Relaxed surfaces of SrLa3Te4 (Cmmm)

Miller indices refer to the conventional cell with roughly a = 9.3 Å, b = 13.0 Å, c = 4.6 Å. A slab's termination, or an adsorbate's site, needn't be the most stable one. Unless it was free, the lattice is the bulk crystal's, which may come from another functional.

A (201) slab with N added as an adsorbate (9 La, 1 N, 3 Sr and 12 Te atoms), relaxed in RPBE with the first 16 atoms held:
25
Lattice="9.3294 0 0 -0.0037 9.3294 0 0 0 22.2698" pbc="T T F"
Te 4.664 4.666 6.422
Te 9.278 4.678 6.433
Te 4.675 9.28 6.433
Te 9.261 9.265 6.401
Sr 2.308 2.309 6.563
La 6.954 2.345 6.808
La 2.342 6.954 6.808
La 6.95 6.953 6.889
Te 2.336 2.337 9.76
Sr 0 0 9.885
La 4.665 0 9.885
Te 6.989 2.339 9.885
La -0.002 4.665 9.885
La 4.663 4.665 9.885
Te 2.336 6.99 9.885
Te 6.989 6.992 10.01
La 6.933 2.207 12.96
Te 4.843 4.66 13.101
Te 9.057 4.656 13.091
Sr 6.948 7.197 13.269
Te 4.504 0.101 13.418
Te 0.015 0.124 13.612
La 2.273 6.66 13.928
La 2.273 3.049 14.355
N 2.283 4.961 15.166

A (201) slab with N added as an adsorbate (9 La, 1 N, 3 Sr and 12 Te atoms), relaxed in RPBE with the first 16 atoms held:
25
Lattice="9.3294 0 0 -0.0037 9.3294 0 0 0 22.2698" pbc="T T F"
Te 4.664 4.666 6.422
Te 9.278 4.678 6.433
Te 4.675 9.28 6.433
Te 9.261 9.265 6.401
Sr 2.308 2.309 6.563
La 6.954 2.345 6.808
La 2.342 6.954 6.808
La 6.95 6.953 6.889
Te 2.336 2.337 9.76
Sr 0 0 9.885
La 4.665 0 9.885
Te 6.989 2.339 9.885
La -0.002 4.665 9.885
La 4.663 4.665 9.885
Te 2.336 6.99 9.885
Te 6.989 6.992 10.01
N 4.911 4.913 12.234
La 1.999 1.999 13.083
La 5.968 3.092 13.077
La 3.09 5.969 13.077
Te 9.127 4.472 13.206
Sr 6.933 6.936 13.174
Te 4.468 9.129 13.206
Te 9.189 9.193 13.267
Te 3.665 3.666 15.255

A (201) slab (9 La, 3 Sr and 12 Te atoms), relaxed in RPBE with the first 16 atoms held:
24
Lattice="9.3294 0 0 -0.0037 9.3294 0 0 0 22.2698" pbc="T T F"
Te 4.664 4.666 6.422
Te 9.278 4.678 6.433
Te 4.675 9.28 6.433
Te 9.261 9.265 6.401
Sr 2.308 2.309 6.563
La 6.954 2.345 6.808
La 2.342 6.954 6.808
La 6.95 6.953 6.889
Te 2.336 2.337 9.76
Sr 0 0 9.885
La 4.665 0 9.885
Te 6.989 2.339 9.885
La -0.002 4.665 9.885
La 4.663 4.665 9.885
Te 2.336 6.99 9.885
Te 6.989 6.992 10.01
La 2.376 2.373 12.879
La 6.98 2.374 12.962
La 2.372 6.979 12.962
Sr 7.014 7.021 13.202
Te 4.648 0.049 13.337
Te 0.043 4.652 13.33
Te 4.661 4.663 13.338
Te 0.06 0.062 13.363
